Relaxed crystal structures

Pd3AuBi6Sb2 (R-3), relaxed in r2SCAN+rVV10:
{"group": "R-3", "cell": {"a": 9.386, "c": 11.961}, "sites": [["Pd", "9d", 0.5, 0, 0.5], ["Au", "3b", 0, 0, 0.5], ["Bi", "18f", 0.0104, 0.2601, 0.6279], ["Sb", "6c", 0, 0, 0.1232]]}

PdAu (R-3m), relaxed in r2SCAN+rVV10:
{"group": "R-3m", "cell": {"a": 2.837, "c": 13.717}, "sites": [["Pd", "3a", 0, 0, 0], ["Au", "3b", 0, 0, 0.5]]}

Pd5Bi2 (C2/m), relaxed in r2SCAN+rVV10:
{"group": "C2/m", "cell": {"a": 14.198, "b": 5.823, "c": 6.763, "beta": 117.2}, "sites": [["Pd", "4g", 0, 0.249, 0], ["Pd", "4i", 0.1328, 0, 0.8579], ["Pd", "4i", 0.4052, 0, 0.5873], ["Pd", "8j", 0.2265, 0.2519, 0.2653], ["Bi", "4i", 0.0996, 0, 0.4048], ["Bi", "4i", 0.3698, 0, 0.1439]]}

Pd3Bi (Pmma), relaxed in r2SCAN+rVV10:
{"group": "Pmma", "cell": {"a": 9.432, "b": 5.773, "c": 4.995}, "sites": [["Pd", "2a", 0, 0, 0], ["Pd", "2f", 0.25, 0.5, 0.3553], ["Pd", "4h", 0, 0.2495, 0.5], ["Pd", "4k", 0.25, 0.2497, 0.8428], ["Bi", "2b", 0, 0.5, 0], ["Bi", "2e", 0.25, 0, 0.3528]]}

PdAu3 (I4/mmm), relaxed in r2SCAN+rVV10:
{"group": "I4/mmm", "cell": {"a": 4.097, "c": 7.881}, "sites": [["Pd", "2a", 0, 0, 0], ["Au", "2b", 0, 0, 0.5], ["Au", "4d", 0, 0.5, 0.25]]}

Pd20Sb7 (R-3), relaxed in r2SCAN+rVV10:
{"group": "R-3", "cell": {"a": 11.772, "c": 11.037}, "sites": [["Pd", "6c", 0, 0, 0.3769], ["Pd", "18f", 0.0267, 0.2413, 0.4491], ["Pd", "18f", 0.0366, 0.1898, 0.1891], ["Pd", "18f", 0.0469, 0.2502, 0.9402], ["Sb", "3a", 0, 0, 0], ["Sb", "18f", 0.0394, 0.2311, 0.686]]}

Au2Bi3Sb (R-3), relaxed in r2SCAN+rVV10:
{"group": "R-3", "cell": {"a": 9.602, "c": 12.21}, "sites": [["Au", "9d", 0.5, 0, 0.5], ["Au", "3b", 0, 0, 0.5], ["Bi", "18f", 0.0062, 0.2521, 0.6257], ["Sb", "6c", 0, 0, 0.1206]]}
